Relaxed surfaces of SbScTe2I2 (C2/m)

Miller indices refer to the conventional cell with roughly a = 19.2 Å, b = 4.2 Å, c = 14.2 Å, beta = 129.4°. A slab's termination, or an adsorbate's site, needn't be the most stable one. Unless it was free, the lattice is the bulk crystal's, which may come from another functional.

A (001) slab (4 I, 2 Sb, 2 Sc and 4 Te atoms), relaxed in r2SCAN+D4:
12
Lattice="4.1782 0 0 -2.0891 9.3589 0 0 0 24.8722" pbc="T T F"
I 2.091 2.146 7.455
Te -0.001 5.365 8.765
Sc 0.002 2.404 9.451
I 2.112 9.14 10.259
Sb 2.089 5.745 10.704
Te 2.092 3 11.474
Te -0.003 6.358 13.398
Sb 0 3.614 14.169
I -0.023 0.219 14.613
Sc 2.087 6.955 15.422
Te 2.09 3.994 16.107
I -0.002 7.213 17.417

A (201) slab (12 I, 6 Sb, 6 Sc and 12 Te atoms), relaxed in r2SCAN+D4:
36
Lattice="4.1782 0 0 2.0891 21.3146 0 0 0 31.8605" pbc="T T F"
Te 4.178 0.237 7.38
I 4.178 18.057 8.092
Sb 2.089 1.649 8.793
Sc 2.089 19.425 9.56
I 2.089 6.617 9.961
Te 4.178 3.342 10.926
Te 4.178 21.085 10.866
I 2.089 17.896 11.828
Sc 2.089 5.073 12.161
Te 4.178 13.779 12.362
I 2.089 10.307 12.777
Sb 4.178 1.507 13.082
I 4.178 6.361 13.693
Sb 2.089 15.047 13.877
Te 2.089 2.943 14.423
Sc 4.178 11.504 14.387
I 2.089 20.268 15.476
Te 2.089 13.029 15.868
Te 4.178 16.872 15.993
I 4.178 9.633 16.384
Te 2.089 5.644 17.437
Sc 2.089 18.397 17.474
Sb 4.178 14.854 17.984
I 4.178 2.225 18.167
Sb 4.178 7.08 18.779
I 4.178 19.593 19.084
Te 2.089 16.122 19.499
Sc 2.089 3.513 19.7
I 4.178 12.005 20.032
Te 4.178 5.245 20.935
Te 2.089 8.816 20.995
I 2.089 1.97 21.899
Sc 4.178 10.476 22.301
Sb 2.089 6.938 23.067
I 2.089 11.844 23.769
Te 4.178 8.349 24.48

A (10-1) slab (8 I, 4 Sb, 4 Sc and 8 Te atoms), relaxed in r2SCAN+D4:
24
Lattice="4.1782 0 0 0 15.2067 0 0 0 32.3212" pbc="T T F"
I 2.089 4.948 7.382
I 0 1.211 7.871
Sc 0 3.676 8.927
Te 0 6.3 10.626
Te 2.089 2.783 10.855
Sb 2.089 5.224 12.271
Sb 0 1.025 12.904
Te 0 3.367 14.444
I 0 11.404 14.518
Te 2.089 15.017 14.484
I 2.089 7.75 14.72
Sc 2.089 10.12 16.068
Sc 2.089 2.27 16.253
I 2.089 4.639 17.602
I 0 0.986 17.803
Te 2.089 12.579 17.837
Te 0 9.023 17.877
Sb 0 11.365 19.417
Sb 2.089 7.166 20.051
Te 2.089 9.607 21.467
Te 0 6.089 21.695
Sc 0 8.714 23.395
I 0 11.179 24.45
I 2.089 7.442 24.939
